Relaxed structures: P4/mbm Nb3Si2(110) on Fm-3m CaO(100)

3 cells of Nb3Si2(110) on 9 of CaO(100), with [1-11] along [011]; the film is strained by +3.8% and −0.1% in the plane and −1.0% along its normal. The learned potential PET-MAD placed the film on the substrate, for up to three pairs of terminations. DFT then relaxed up to 6 Å on each side of the interface, with the rest of the substrate held and the rest of the film rigid, and the same atoms of each slab alone.

The interface (72 Ca, 54 Nb, 72 O and 36 Si atoms), relaxed in r2SCAN+rVV10:
234
Lattice="-10.1675 0 0 -3.3892 -10.1675 0 0 0 44.8" pbc="T T F"
Ca -11.861 -8.476 6.595
Ca -8.472 -8.476 6.595
Ca -5.083 -8.476 6.595
O -10.168 -6.781 6.625
O -6.779 -6.781 6.625
O -3.39 -6.781 6.625
Ca -11.861 -5.087 6.595
Ca -8.472 -5.087 6.595
Ca -5.083 -5.087 6.595
O -10.168 -3.392 6.625
O -6.779 -3.392 6.625
O -3.39 -3.392 6.625
Ca -8.472 -1.698 6.595
Ca -5.083 -1.698 6.595
Ca -1.694 -1.698 6.595
O -6.779 -0.003 6.625
O -3.39 -0.003 6.625
O -0.001 -0.003 6.625
O -11.863 -8.473 8.97
O -8.474 -8.473 8.97
O -5.085 -8.473 8.97
Ca -10.167 -6.779 8.96
Ca -6.778 -6.779 8.96
Ca -3.389 -6.779 8.96
O -8.474 -5.084 8.97
O -5.085 -5.084 8.97
O -1.695 -5.084 8.97
Ca -10.167 -3.39 8.96
Ca -6.778 -3.39 8.96
Ca -3.389 -3.39 8.96
O -8.474 -1.695 8.97
O -5.085 -1.695 8.97
O -1.695 -1.695 8.97
Ca -10.167 -0.001 8.96
Ca -6.778 -0.001 8.96
Ca -3.389 -0.001 8.96
Ca -11.862 -8.473 11.352
Ca -8.473 -8.473 11.352
Ca -5.084 -8.473 11.352
O -10.168 -6.778 11.352
O -6.778 -6.778 11.352
O -3.389 -6.778 11.352
Ca -8.473 -5.084 11.352
Ca -5.084 -5.084 11.352
Ca -1.695 -5.084 11.352
O -10.168 -3.389 11.352
O -6.778 -3.389 11.352
O -3.389 -3.389 11.352
Ca -8.473 -1.695 11.352
Ca -5.084 -1.695 11.352
Ca -1.695 -1.695 11.352
O -6.778 0 11.352
O -3.389 0 11.352
O 0 0 11.352
O -11.862 -8.473 13.749
O -8.473 -8.473 13.749
O -5.084 -8.473 13.749
Ca -10.168 -6.778 13.749
Ca -6.778 -6.778 13.749
Ca -3.389 -6.778 13.749
O -8.473 -5.084 13.749
O -5.084 -5.084 13.749
O -1.695 -5.084 13.749
Ca -10.168 -3.389 13.749
Ca -6.778 -3.389 13.749
Ca -3.389 -3.389 13.749
O -8.473 -1.695 13.749
O -5.084 -1.695 13.749
O -1.695 -1.695 13.749
Ca -6.778 0 13.749
Ca -3.389 0 13.749
Ca 0 0 13.749
Ca -11.862 -8.473 16.145
Ca -8.473 -8.473 16.145
Ca -5.084 -8.473 16.145
O -10.168 -6.778 16.145
O -6.778 -6.778 16.145
O -3.389 -6.778 16.145
Ca -8.473 -5.084 16.145
Ca -5.084 -5.084 16.145
Ca -1.695 -5.084 16.145
O -10.168 -3.389 16.145
O -6.778 -3.389 16.145
O -3.389 -3.389 16.145
Ca -8.473 -1.695 16.145
Ca -5.084 -1.695 16.145
Ca -1.695 -1.695 16.145
O -6.778 0 16.145
O -3.389 0 16.145
O 0 0 16.145
O -11.862 -8.473 18.542
O -8.473 -8.473 18.542
O -5.084 -8.473 18.542
Ca -10.168 -6.778 18.542
Ca -6.778 -6.778 18.542
Ca -3.389 -6.778 18.542
O -8.473 -5.084 18.542
O -5.084 -5.084 18.542
O -1.695 -5.084 18.542
Ca -10.168 -3.389 18.542
Ca -6.778 -3.389 18.542
Ca -3.389 -3.389 18.542
O -8.473 -1.695 18.542
O -5.084 -1.695 18.542
O -1.695 -1.695 18.542
Ca -6.778 0 18.542
Ca -3.389 0 18.542
Ca 0 0 18.542
Ca -11.868 -8.457 20.934
Ca -5.099 -8.476 20.91
O -6.787 -6.806 20.897
O -3.351 -6.777 20.911
Ca -8.467 -5.106 20.882
Ca -5.088 -5.061 20.882
O -10.204 -3.39 20.911
O -6.769 -3.361 20.896
Ca -8.456 -1.691 20.909
Ca -1.688 -1.71 20.934
O 0.001 0.001 20.891
O -10.157 -10.124 20.981
Ca -8.457 -8.48 20.971
O -10.197 -6.814 20.978
Ca -1.694 -5.083 20.957
O -3.358 -3.353 20.978
Ca -5.098 -1.687 20.971
O -3.398 -0.043 20.981
O -8.538 -5.1 23.071
O -5.016 -5.065 23.07
Ca -13.555 -10.166 23.228
O -5.103 -8.517 23.175
O -8.451 -1.649 23.175
Ca -3.484 -6.758 23.284
Ca -6.672 -6.729 23.329
Ca -10.07 -3.408 23.283
Ca -6.883 -3.436 23.329
Ca -10.306 -10.106 23.421
O -8.393 -8.529 23.445
Ca -10.122 -6.712 23.435
Ca -3.432 -3.455 23.436
O -5.16 -1.637 23.445
Ca -3.247 -0.061 23.421
O -12.024 -8.462 23.497
O -11.86 -5.083 23.531
O -1.529 -1.703 23.497
Si -8.13 -8.484 25.227
Si -5.421 -1.681 25.227
Si -6.773 -5.082 25.617
Nb -12.618 -8.495 25.728
Nb -11.858 -5.082 25.715
Nb -0.929 -1.669 25.729
Nb -5.649 -9.172 26.27
Nb -7.899 -0.992 26.271
Nb -4.45 -5.868 26.401
Nb -9.096 -4.298 26.4
Nb -10.199 -7.569 26.503
Nb -3.348 -2.594 26.502
Nb -8.468 -10.166 27.188
Nb -7.35 -6.869 27.233
Nb -6.197 -3.296 27.233
Si -13.553 -10.165 27.439
Si -2.282 -6.748 27.555
Si -11.265 -3.417 27.554
Si -6.74 -8.953 28.727
Nb -4.384 -7.898 28.732
Si -5.625 -5.522 28.741
Si -7.923 -4.643 28.741
Nb -9.164 -2.267 28.733
Si -6.808 -1.213 28.728
Nb -11.416 -9.062 28.795
Si -9.047 -8.066 28.787
Nb -10.275 -5.682 28.809
Nb -3.274 -4.483 28.808
Si -4.5 -2.098 28.786
Nb -2.131 -1.103 28.794
Si -13.552 -10.166 29.904
Si -2.263 -6.785 29.954
Si -11.285 -3.38 29.954
Nb -8.468 -10.166 30.383
Nb -7.321 -6.783 30.378
Nb -6.226 -3.382 30.378
Nb -5.644 -9.319 31.101
Nb -10.162 -7.623 31.101
Nb -4.515 -5.929 31.101
Nb -9.033 -4.234 31.101
Nb -3.385 -2.54 31.101
Nb -7.903 -0.845 31.101
Nb -12.989 -8.471 31.839
Nb -11.859 -5.082 31.839
Nb -10.729 -1.693 31.839
Si -7.903 -8.473 32.255
Si -6.773 -5.083 32.255
Si -5.644 -1.694 32.255
Si -4.521 -9.709 33.453
Nb -10.03 -9.589 33.454
Nb -5.778 -7.352 33.455
Si -11.29 -7.232 33.453
Si -3.391 -6.32 33.453
Nb -8.901 -6.2 33.454
Nb -4.648 -3.963 33.455
Si -10.16 -3.843 33.453
Si -2.261 -2.931 33.453
Nb -7.771 -2.811 33.454
Nb -3.518 -0.574 33.455
Si -9.031 -0.454 33.453
Si -7.905 -8.472 34.654
Si -6.775 -5.082 34.654
Si -5.645 -1.693 34.654
Nb -12.989 -8.472 35.033
Nb -11.859 -5.083 35.033
Nb -10.729 -1.694 35.033
Nb -5.64 -9.317 35.797
Nb -10.169 -7.626 35.795
Nb -4.51 -5.928 35.797
Nb -9.039 -4.236 35.795
Nb -3.38 -2.539 35.797
Nb -7.909 -0.847 35.795
Nb -8.472 -10.166 36.573
Nb -7.343 -6.777 36.573
Nb -6.213 -3.388 36.573
Si -12.424 -6.78 37.07
Si -11.294 -3.391 37.07
Si -10.164 -0.001 37.07
Nb -11.351 -9.081 37.849
Nb -10.221 -5.692 37.849
Nb -9.091 -2.303 37.849
Nb -4.459 -7.864 37.852
Nb -3.33 -4.475 37.852
Nb -2.2 -1.086 37.852
Si -6.783 -8.915 38.232
Si -9.028 -8.03 38.237
Si -5.653 -5.526 38.232
Si -7.898 -4.641 38.237
Si -4.523 -2.137 38.232
Si -6.769 -1.251 38.237

The strained slab of P4/mbm Nb3Si2(110) alone (54 Nb and 36 Si atoms), relaxed in r2SCAN+rVV10:
90
Lattice="-10.1675 0 0 -3.3892 -10.1675 0 0 0 25.92" pbc="T T F"
Si -7.896 -8.469 6.497
Si -6.766 -5.08 6.497
Si -5.637 -1.692 6.497
Nb -12.981 -8.469 7.047
Nb -11.852 -5.08 7.047
Nb -10.722 -1.69 7.047
Nb -5.617 -9.349 7.519
Nb -10.175 -7.59 7.519
Nb -4.487 -5.96 7.519
Nb -9.045 -4.201 7.519
Nb -3.357 -2.571 7.519
Nb -7.916 -0.812 7.519
Nb -8.463 -10.163 8.383
Nb -7.334 -6.774 8.384
Nb -6.204 -3.385 8.384
Si -13.545 -10.164 8.736
Si -12.415 -6.775 8.736
Si -11.285 -3.386 8.736
Si -6.736 -8.913 9.904
Si -9.059 -8.025 9.905
Si -5.606 -5.524 9.904
Si -7.929 -4.636 9.905
Si -4.476 -2.134 9.904
Si -6.799 -1.246 9.905
Nb -11.421 -9.05 9.964
Nb -4.373 -7.888 9.962
Nb -10.291 -5.661 9.964
Nb -3.244 -4.498 9.962
Nb -9.162 -2.271 9.964
Nb -2.114 -1.109 9.962
Si -13.546 -10.163 11.118
Si -12.416 -6.774 11.118
Si -11.287 -3.385 11.118
Nb -8.462 -10.164 11.554
Nb -7.332 -6.775 11.554
Nb -6.202 -3.386 11.554
Nb -5.638 -9.316 12.275
Nb -10.156 -7.62 12.275
Nb -4.509 -5.927 12.275
Nb -9.027 -4.231 12.275
Nb -3.379 -2.538 12.275
Nb -7.897 -0.842 12.275
Nb -12.983 -8.468 13.014
Nb -11.853 -5.079 13.014
Nb -10.723 -1.69 13.014
Si -7.897 -8.47 13.429
Si -6.767 -5.081 13.429
Si -5.638 -1.692 13.429
Si -4.514 -9.706 14.628
Nb -10.024 -9.587 14.628
Nb -5.772 -7.35 14.63
Si -11.284 -7.229 14.627
Si -3.385 -6.317 14.628
Nb -8.895 -6.198 14.628
Nb -4.642 -3.961 14.63
Si -10.154 -3.84 14.627
Si -2.255 -2.928 14.628
Nb -7.765 -2.809 14.628
Nb -3.512 -0.571 14.63
Si -9.025 -0.451 14.627
Si -7.898 -8.469 15.829
Si -6.769 -5.08 15.829
Si -5.639 -1.691 15.829
Nb -12.983 -8.47 16.208
Nb -11.853 -5.08 16.208
Nb -10.723 -1.691 16.208
Nb -5.634 -9.314 16.971
Nb -10.162 -7.623 16.969
Nb -4.504 -5.925 16.971
Nb -9.033 -4.234 16.969
Nb -3.374 -2.536 16.971
Nb -7.903 -0.845 16.969
Nb -8.466 -10.163 17.747
Nb -7.337 -6.774 17.747
Nb -6.207 -3.385 17.747
Si -13.547 -10.166 18.245
Si -12.417 -6.777 18.245
Si -11.288 -3.388 18.245
Nb -11.345 -9.079 19.024
Nb -4.453 -7.862 19.026
Nb -10.215 -5.689 19.024
Nb -3.324 -4.472 19.026
Nb -9.085 -2.3 19.024
Nb -2.194 -1.083 19.026
Si -6.777 -8.913 19.407
Si -9.022 -8.027 19.412
Si -5.647 -5.524 19.407
Si -7.892 -4.638 19.412
Si -4.517 -2.134 19.407
Si -6.762 -1.249 19.412

The interface (72 Ca, 54 Nb, 72 O and 36 Si atoms), relaxed in r2SCAN+rVV10:
234
Lattice="-10.1675 0 0 -3.3892 -10.1675 0 0 0 46.08" pbc="T T F"
Ca -11.861 -8.476 6.992
Ca -8.472 -8.476 6.992
Ca -5.083 -8.476 6.992
O -10.168 -6.781 7.023
O -6.779 -6.781 7.023
O -3.39 -6.781 7.023
Ca -11.861 -5.087 6.992
Ca -8.472 -5.087 6.992
Ca -5.083 -5.087 6.992
O -10.168 -3.392 7.023
O -6.779 -3.392 7.023
O -3.39 -3.392 7.023
Ca -8.472 -1.698 6.992
Ca -5.083 -1.698 6.992
Ca -1.694 -1.698 6.992
O -6.779 -0.003 7.023
O -3.39 -0.003 7.023
O -0.001 -0.003 7.023
O -11.863 -8.473 9.368
O -8.474 -8.473 9.368
O -5.085 -8.473 9.368
Ca -10.167 -6.779 9.358
Ca -6.778 -6.779 9.358
Ca -3.389 -6.779 9.358
O -8.474 -5.084 9.368
O -5.085 -5.084 9.368
O -1.695 -5.084 9.368
Ca -10.167 -3.39 9.358
Ca -6.778 -3.39 9.358
Ca -3.389 -3.39 9.358
O -8.474 -1.695 9.368
O -5.085 -1.695 9.368
O -1.695 -1.695 9.368
Ca -10.167 -0.001 9.358
Ca -6.778 -0.001 9.358
Ca -3.389 -0.001 9.358
Ca -11.862 -8.473 11.75
Ca -8.473 -8.473 11.75
Ca -5.084 -8.473 11.75
O -10.168 -6.778 11.75
O -6.778 -6.778 11.75
O -3.389 -6.778 11.75
Ca -8.473 -5.084 11.75
Ca -5.084 -5.084 11.75
Ca -1.695 -5.084 11.75
O -10.168 -3.389 11.75
O -6.778 -3.389 11.75
O -3.389 -3.389 11.75
Ca -8.473 -1.695 11.75
Ca -5.084 -1.695 11.75
Ca -1.695 -1.695 11.75
O -6.778 0 11.75
O -3.389 0 11.75
O 0 0 11.75
O -11.862 -8.473 14.147
O -8.473 -8.473 14.147
O -5.084 -8.473 14.147
Ca -10.168 -6.778 14.147
Ca -6.778 -6.778 14.147
Ca -3.389 -6.778 14.147
O -8.473 -5.084 14.147
O -5.084 -5.084 14.147
O -1.695 -5.084 14.147
Ca -10.168 -3.389 14.147
Ca -6.778 -3.389 14.147
Ca -3.389 -3.389 14.147
O -8.473 -1.695 14.147
O -5.084 -1.695 14.147
O -1.695 -1.695 14.147
Ca -6.778 0 14.147
Ca -3.389 0 14.147
Ca 0 0 14.147
Ca -11.862 -8.473 16.543
Ca -8.473 -8.473 16.543
Ca -5.084 -8.473 16.543
O -10.168 -6.778 16.543
O -6.778 -6.778 16.543
O -3.389 -6.778 16.543
Ca -8.473 -5.084 16.543
Ca -5.084 -5.084 16.543
Ca -1.695 -5.084 16.543
O -10.168 -3.389 16.543
O -6.778 -3.389 16.543
O -3.389 -3.389 16.543
Ca -8.473 -1.695 16.543
Ca -5.084 -1.695 16.543
Ca -1.695 -1.695 16.543
O -6.778 0 16.543
O -3.389 0 16.543
O 0 0 16.543
O -11.862 -8.473 18.94
O -8.473 -8.473 18.94
O -5.084 -8.473 18.94
Ca -10.168 -6.778 18.94
Ca -6.778 -6.778 18.94
Ca -3.389 -6.778 18.94
O -8.473 -5.084 18.94
O -5.084 -5.084 18.94
O -1.695 -5.084 18.94
Ca -10.168 -3.389 18.94
Ca -6.778 -3.389 18.94
Ca -3.389 -3.389 18.94
O -8.473 -1.695 18.94
O -5.084 -1.695 18.94
O -1.695 -1.695 18.94
Ca -6.778 0 18.94
Ca -3.389 0 18.94
Ca 0 0 18.94
O -10.21 -10.146 21.331
O -6.724 -10.121 21.319
Ca -11.876 -8.508 21.347
Ca -8.462 -8.487 21.276
Ca -5.058 -8.452 21.302
O -10.229 -6.795 21.344
O -6.71 -6.795 21.324
Ca -11.862 -5.096 21.267
Ca -8.431 -5.067 21.28
O -10.214 -3.442 21.331
O -6.762 -3.392 21.299
O -3.332 -3.404 21.34
Ca -8.467 -1.712 21.341
Ca -5.105 -1.703 21.293
Ca -1.693 -1.69 21.348
O -3.41 -10.123 21.392
O -3.334 -6.803 21.445
Ca -5.053 -5.053 21.38
O -8.442 -8.483 23.488
O -8.427 -5.124 23.482
O -5.092 -1.636 23.495
O -8.566 -1.793 23.567
Ca -6.853 -10.125 23.698
Ca -9.98 -6.844 23.683
Ca -6.795 -6.722 23.707
O -4.896 -4.994 23.651
Ca -10.104 -3.478 23.713
O -1.758 -1.664 23.675
Ca -3.453 -3.212 23.787
Ca -6.733 -0.045 23.775
Ca -3.325 -6.712 23.947
Ca -6.788 -3.389 23.863
Ca -0.052 -0.151 23.872
O -12.003 -8.67 24.199
O -5.048 -8.263 24.27
O -11.608 -5.302 24.36
Nb -12.051 -9.003 26.392
Si -7.587 -8.891 26.436
Nb -5.233 -7.944 26.384
Si -6.474 -5.564 26.441
Nb -11.11 -5.509 26.404
Si -8.689 -4.646 26.384
Si -5.288 -2.067 26.384
Si -7.497 -1.199 26.436
Si -9.775 -7.891 26.465
Nb -4.174 -4.444 26.724
Nb -9.813 -2.28 26.765
Nb -2.963 -1.057 26.771
Si -4.089 -10.099 27.405
Si -3.039 -6.78 27.389
Si -1.909 -3.356 27.475
Nb -6.995 -3.356 28.048
Nb -9.245 -10.111 28.077
Nb -8.133 -6.732 28.088
Nb -10.976 -7.569 28.739
Nb -5.265 -5.912 28.745
Nb -6.378 -9.282 28.762
Nb -9.817 -4.184 28.767
Nb -4.151 -2.518 28.769
Nb -8.678 -0.796 28.761
Nb -3.575 -8.437 29.452
Nb -2.447 -5.072 29.472
Nb -1.314 -1.648 29.5
Si -8.682 -8.434 29.92
Si -7.532 -5.035 29.914
Si -6.415 -1.662 29.904
Si -5.285 -9.672 31.106
Nb -10.795 -9.553 31.107
Nb -6.542 -7.316 31.108
Si -12.055 -7.195 31.106
Si -4.155 -6.283 31.106
Nb -9.665 -6.164 31.107
Nb -5.412 -3.927 31.108
Si -10.925 -3.806 31.106
Si -3.026 -2.894 31.106
Nb -8.535 -2.775 31.107
Nb -4.283 -0.537 31.108
Si -9.795 -0.417 31.106
Si -8.668 -8.435 32.306
Si -7.538 -5.046 32.306
Si -6.409 -1.657 32.306
Nb -3.586 -8.437 32.722
Nb -2.456 -5.048 32.722
Nb -1.327 -1.658 32.722
Nb -6.408 -9.281 33.459
Nb -10.928 -7.587 33.459
Nb -5.278 -5.892 33.459
Nb -9.798 -4.198 33.459
Nb -4.148 -2.502 33.459
Nb -8.668 -0.809 33.459
Nb -9.233 -10.13 34.18
Nb -8.103 -6.741 34.18
Nb -6.973 -3.352 34.18
Si -4.15 -10.131 34.593
Si -3.02 -6.742 34.593
Si -1.891 -3.353 34.593
Nb -12.197 -9.006 35.769
Si -7.51 -8.882 35.82
Si -9.829 -7.987 35.816
Nb -5.139 -7.864 35.771
Nb -11.067 -5.617 35.769
Si -6.38 -5.492 35.82
Si -8.699 -4.598 35.816
Nb -4.009 -4.474 35.771
Nb -9.937 -2.228 35.769
Si -5.25 -2.103 35.82
Si -7.57 -1.209 35.816
Nb -2.88 -1.085 35.771
Si -4.146 -10.133 36.95
Si -3.016 -6.744 36.95
Si -1.887 -3.355 36.95
Nb -9.24 -10.127 37.334
Nb -8.111 -6.737 37.334
Nb -6.981 -3.348 37.334
Nb -6.367 -9.326 38.174
Nb -10.961 -7.556 38.176
Nb -5.237 -5.937 38.174
Nb -9.831 -4.167 38.176
Nb -4.107 -2.548 38.174
Nb -8.702 -0.778 38.176
Nb -3.585 -8.437 38.671
Nb -2.456 -5.048 38.671
Nb -1.326 -1.659 38.671
Si -8.66 -8.437 39.224
Si -7.53 -5.048 39.224
Si -6.401 -1.659 39.224

The strained slab of P4/mbm Nb3Si2(110) alone (54 Nb and 36 Si atoms), relaxed in r2SCAN+rVV10:
90
Lattice="-10.1675 0 0 -3.3892 -10.1675 0 0 0 25.92" pbc="T T F"
Si -7.482 -8.881 6.491
Si -9.673 -8.03 6.491
Si -6.352 -5.492 6.491
Si -8.543 -4.641 6.491
Si -5.223 -2.103 6.491
Si -7.414 -1.252 6.491
Nb -11.986 -9.088 6.918
Nb -5.17 -7.823 6.918
Nb -10.856 -5.699 6.918
Nb -4.04 -4.434 6.918
Nb -9.726 -2.309 6.918
Nb -2.91 -1.044 6.918
Si -4.059 -10.15 7.636
Si -2.929 -6.761 7.636
Si -1.799 -3.372 7.636
Nb -9.142 -10.15 8.231
Nb -8.013 -6.761 8.231
Nb -6.883 -3.372 8.231
Nb -6.312 -9.302 8.927
Nb -10.843 -7.608 8.928
Nb -5.183 -5.913 8.927
Nb -9.713 -4.219 8.928
Nb -4.053 -2.524 8.927
Nb -8.583 -0.83 8.928
Nb -3.494 -8.455 9.698
Nb -2.365 -5.066 9.698
Nb -1.235 -1.677 9.698
Si -8.578 -8.455 10.083
Si -7.448 -5.066 10.083
Si -6.318 -1.677 10.083
Si -5.194 -9.693 11.293
Nb -10.704 -9.574 11.293
Nb -6.451 -7.337 11.295
Si -11.963 -7.216 11.292
Si -4.064 -6.304 11.293
Nb -9.574 -6.185 11.293
Nb -5.321 -3.948 11.295
Si -10.834 -3.827 11.292
Si -2.934 -2.915 11.293
Nb -8.444 -2.796 11.293
Nb -4.192 -0.558 11.295
Si -9.704 -0.438 11.292
Si -8.577 -8.456 12.492
Si -7.447 -5.067 12.492
Si -6.317 -1.678 12.492
Nb -3.495 -8.458 12.908
Nb -2.365 -5.069 12.908
Nb -1.235 -1.679 12.908
Nb -6.317 -9.302 13.646
Nb -10.836 -7.608 13.645
Nb -5.187 -5.913 13.646
Nb -9.707 -4.219 13.645
Nb -4.057 -2.523 13.646
Nb -8.577 -0.83 13.645
Nb -9.142 -10.151 14.366
Nb -8.012 -6.762 14.366
Nb -6.882 -3.373 14.366
Si -4.059 -10.152 14.78
Si -2.929 -6.763 14.78
Si -1.799 -3.374 14.78
Nb -12.105 -9.027 15.956
Si -7.418 -8.902 16.006
Si -9.738 -8.008 16.002
Nb -5.048 -7.885 15.958
Nb -10.976 -5.638 15.956
Si -6.289 -5.513 16.006
Si -8.608 -4.619 16.002
Nb -3.918 -4.495 15.958
Nb -9.846 -2.249 15.956
Si -5.159 -2.124 16.006
Si -7.478 -1.23 16.002
Nb -2.788 -1.106 15.958
Si -4.055 -10.154 17.136
Si -2.925 -6.765 17.136
Si -1.796 -3.376 17.136
Nb -9.149 -10.148 17.52
Nb -8.019 -6.758 17.52
Nb -6.89 -3.369 17.52
Nb -6.276 -9.348 18.36
Nb -10.87 -7.577 18.363
Nb -5.146 -5.958 18.36
Nb -9.74 -4.188 18.363
Nb -4.016 -2.569 18.36
Nb -8.611 -0.799 18.363
Nb -3.494 -8.458 18.858
Nb -2.365 -5.069 18.858
Nb -1.235 -1.68 18.858
Si -8.569 -8.458 19.411
Si -7.439 -5.069 19.411
Si -6.31 -1.68 19.411

The interface (72 Ca, 54 Nb, 72 O and 36 Si atoms), relaxed in r2SCAN+rVV10:
234
Lattice="-10.1675 0 0 -3.3892 -10.1675 0 0 0 46.08" pbc="T T F"
Ca -11.861 -8.476 6.651
Ca -8.472 -8.476 6.651
Ca -5.083 -8.476 6.651
O -10.168 -6.781 6.682
O -6.779 -6.781 6.682
O -3.39 -6.781 6.682
Ca -11.861 -5.087 6.651
Ca -8.472 -5.087 6.651
Ca -5.083 -5.087 6.651
O -10.168 -3.392 6.682
O -6.779 -3.392 6.682
O -3.39 -3.392 6.682
Ca -8.472 -1.698 6.651
Ca -5.083 -1.698 6.651
Ca -1.694 -1.698 6.651
O -6.779 -0.003 6.682
O -3.39 -0.003 6.682
O -0.001 -0.003 6.682
O -11.863 -8.473 9.027
O -8.474 -8.473 9.027
O -5.085 -8.473 9.027
Ca -10.167 -6.779 9.017
Ca -6.778 -6.779 9.017
Ca -3.389 -6.779 9.017
O -8.474 -5.084 9.027
O -5.085 -5.084 9.027
O -1.695 -5.084 9.027
Ca -10.167 -3.39 9.017
Ca -6.778 -3.39 9.017
Ca -3.389 -3.39 9.017
O -8.474 -1.695 9.027
O -5.085 -1.695 9.027
O -1.695 -1.695 9.027
Ca -10.167 -0.001 9.017
Ca -6.778 -0.001 9.017
Ca -3.389 -0.001 9.017
Ca -11.862 -8.473 11.408
Ca -8.473 -8.473 11.408
Ca -5.084 -8.473 11.408
O -10.168 -6.778 11.408
O -6.778 -6.778 11.408
O -3.389 -6.778 11.408
Ca -8.473 -5.084 11.408
Ca -5.084 -5.084 11.408
Ca -1.695 -5.084 11.408
O -10.168 -3.389 11.408
O -6.778 -3.389 11.408
O -3.389 -3.389 11.408
Ca -8.473 -1.695 11.408
Ca -5.084 -1.695 11.408
Ca -1.695 -1.695 11.408
O -6.778 0 11.408
O -3.389 0 11.408
O 0 0 11.408
O -11.862 -8.473 13.805
O -8.473 -8.473 13.805
O -5.084 -8.473 13.805
Ca -10.168 -6.778 13.805
Ca -6.778 -6.778 13.805
Ca -3.389 -6.778 13.805
O -8.473 -5.084 13.805
O -5.084 -5.084 13.805
O -1.695 -5.084 13.805
Ca -10.168 -3.389 13.805
Ca -6.778 -3.389 13.805
Ca -3.389 -3.389 13.805
O -8.473 -1.695 13.805
O -5.084 -1.695 13.805
O -1.695 -1.695 13.805
Ca -6.778 0 13.805
Ca -3.389 0 13.805
Ca 0 0 13.805
Ca -11.862 -8.473 16.201
Ca -8.473 -8.473 16.201
Ca -5.084 -8.473 16.201
O -10.168 -6.778 16.201
O -6.778 -6.778 16.201
O -3.389 -6.778 16.201
Ca -8.473 -5.084 16.201
Ca -5.084 -5.084 16.201
Ca -1.695 -5.084 16.201
O -10.168 -3.389 16.201
O -6.778 -3.389 16.201
O -3.389 -3.389 16.201
Ca -8.473 -1.695 16.201
Ca -5.084 -1.695 16.201
Ca -1.695 -1.695 16.201
O -6.778 0 16.201
O -3.389 0 16.201
O 0 0 16.201
O -11.862 -8.473 18.598
O -8.473 -8.473 18.598
O -5.084 -8.473 18.598
Ca -10.168 -6.778 18.598
Ca -6.778 -6.778 18.598
Ca -3.389 -6.778 18.598
O -8.473 -5.084 18.598
O -5.084 -5.084 18.598
O -1.695 -5.084 18.598
Ca -10.168 -3.389 18.598
Ca -6.778 -3.389 18.598
Ca -3.389 -3.389 18.598
O -8.473 -1.695 18.598
O -5.084 -1.695 18.598
O -1.695 -1.695 18.598
Ca -6.778 0 18.598
Ca -3.389 0 18.598
Ca 0 0 18.598
O -6.769 -10.166 20.95
Ca -8.4 -8.482 20.936
O -13.542 -10.155 20.98
O -10.194 -10.162 20.976
Ca -11.895 -8.499 20.965
Ca -5.101 -8.451 21.004
O -10.179 -6.764 20.961
O -6.786 -6.736 20.994
Ca -8.416 -5.072 20.974
Ca -5.069 -5.081 21.048
Ca -1.724 -5.091 20.96
O -10.167 -3.451 20.971
O -6.794 -3.384 21.028
O -3.353 -3.425 21
Ca -8.483 -1.704 21.012
Ca -5.038 -1.718 20.975
Ca -1.739 -1.68 20.963
O -3.332 -6.785 21.052
O -8.422 -8.461 23.173
Ca -10.121 -6.896 23.196
O -5.027 -1.684 23.237
O -1.739 -1.697 23.222
Ca -10.024 -10.165 23.267
O -5.098 -8.448 23.272
O -5.03 -5.063 23.324
Ca -10.284 -3.354 23.253
O -8.668 -1.798 23.368
Ca -0.118 -0.013 23.358
Ca -6.761 -10.163 23.505
Ca -3.46 -6.771 23.543
Ca -6.664 -3.299 23.476
O -11.866 -8.587 23.576
Ca -6.7 -6.83 23.582
O -8.359 -5.013 23.621
Ca -3.402 -3.331 23.601
O -11.686 -5.194 23.678
Si -8.493 -4.77 25.379
Nb -11.731 -8.793 25.723
Si -9.462 -7.636 25.798
Nb -11.04 -5.373 25.779
Nb -9.416 -2.003 25.836
Si -7.078 -0.993 25.879
Si -3.916 -9.872 26.574
Si -1.683 -3.017 26.61
Si -2.913 -6.649 26.655
Nb -8.952 -9.805 27.339
Nb -7.874 -6.44 27.319
Nb -6.785 -3.166 27.251
Nb -6.156 -8.976 27.799
Nb -5.074 -5.59 27.801
Nb -3.961 -2.195 27.766
Nb -9.595 -3.934 27.876
Nb -10.756 -7.315 28.006
Nb -8.488 -0.557 27.989
Nb -2.362 -4.744 28.607
Nb -1.205 -1.349 28.616
Nb -3.46 -8.18 28.657
Si -6.205 -1.412 29.032
Si -8.453 -8.137 29.094
Si -7.336 -4.766 29.078
Si -5.168 -9.406 30.225
Si -4.03 -6.011 30.213
Si -10.783 -3.498 30.209
Si -2.903 -2.614 30.198
Nb -10.644 -9.257 30.273
Nb -6.393 -7.024 30.293
Si -11.92 -6.874 30.262
Nb -9.517 -5.856 30.27
Nb -5.263 -3.642 30.28
Nb -8.39 -2.484 30.26
Nb -4.146 -0.246 30.277
Si -9.652 -0.117 30.265
Si -8.524 -8.146 31.441
Si -7.394 -4.757 31.441
Si -6.264 -1.368 31.441
Nb -3.442 -8.148 31.857
Nb -2.312 -4.758 31.857
Nb -1.182 -1.369 31.857
Nb -6.264 -8.992 32.594
Nb -10.784 -7.298 32.594
Nb -5.134 -5.603 32.594
Nb -9.654 -3.909 32.594
Nb -4.004 -2.213 32.594
Nb -8.524 -0.52 32.594
Nb -9.09 -9.84 33.332
Nb -7.96 -6.451 33.332
Nb -6.83 -3.062 33.332
Si -4.004 -9.842 33.748
Si -2.875 -6.452 33.748
Si -1.745 -3.063 33.748
Nb -12.052 -8.724 34.894
Si -9.643 -7.717 34.926
Nb -5.018 -7.568 34.913
Nb -10.923 -5.335 34.894
Si -8.514 -4.328 34.926
Nb -3.889 -4.179 34.913
Nb -9.793 -1.946 34.894
Si -7.384 -0.939 34.926
Nb -2.759 -0.79 34.913
Si -7.378 -8.587 34.964
Si -6.248 -5.198 34.964
Si -5.119 -1.809 34.964
Si -4.059 -9.836 36.11
Si -2.929 -6.447 36.11
Si -1.799 -3.058 36.11
Nb -9.065 -9.837 36.543
Nb -7.935 -6.448 36.543
Nb -6.806 -3.059 36.543
Nb -10.81 -7.286 37.206
Nb -9.681 -3.897 37.206
Nb -8.551 -0.508 37.206
Nb -6.301 -9.008 37.332
Nb -5.172 -5.619 37.332
Nb -4.042 -2.23 37.332
Nb -3.468 -8.164 37.908
Nb -2.339 -4.775 37.908
Nb -1.209 -1.386 37.908
Si -8.534 -8.092 38.538
Si -7.405 -4.703 38.538
Si -6.275 -1.314 38.538
Nb -10.852 -9.157 39.293
Nb -9.722 -5.768 39.293
Nb -8.592 -2.379 39.293
Si -12.072 -6.832 39.509
Si -10.943 -3.442 39.509
Si -9.813 -0.053 39.509
